Relaxed crystal structures

LiMgP (P-43m), relaxed in r2SCAN:
{"group": "P-43m", "cell": {"a": 6.027}, "sites": [["Li", "1a", 0, 0, 0], ["Li", "3d", 0.5, 0, 0], ["Mg", "1b", 0.5, 0.5, 0.5], ["Mg", "3c", 0, 0.5, 0.5], ["P", "4e", 0.7465, 0.7465, 0.7465]]}
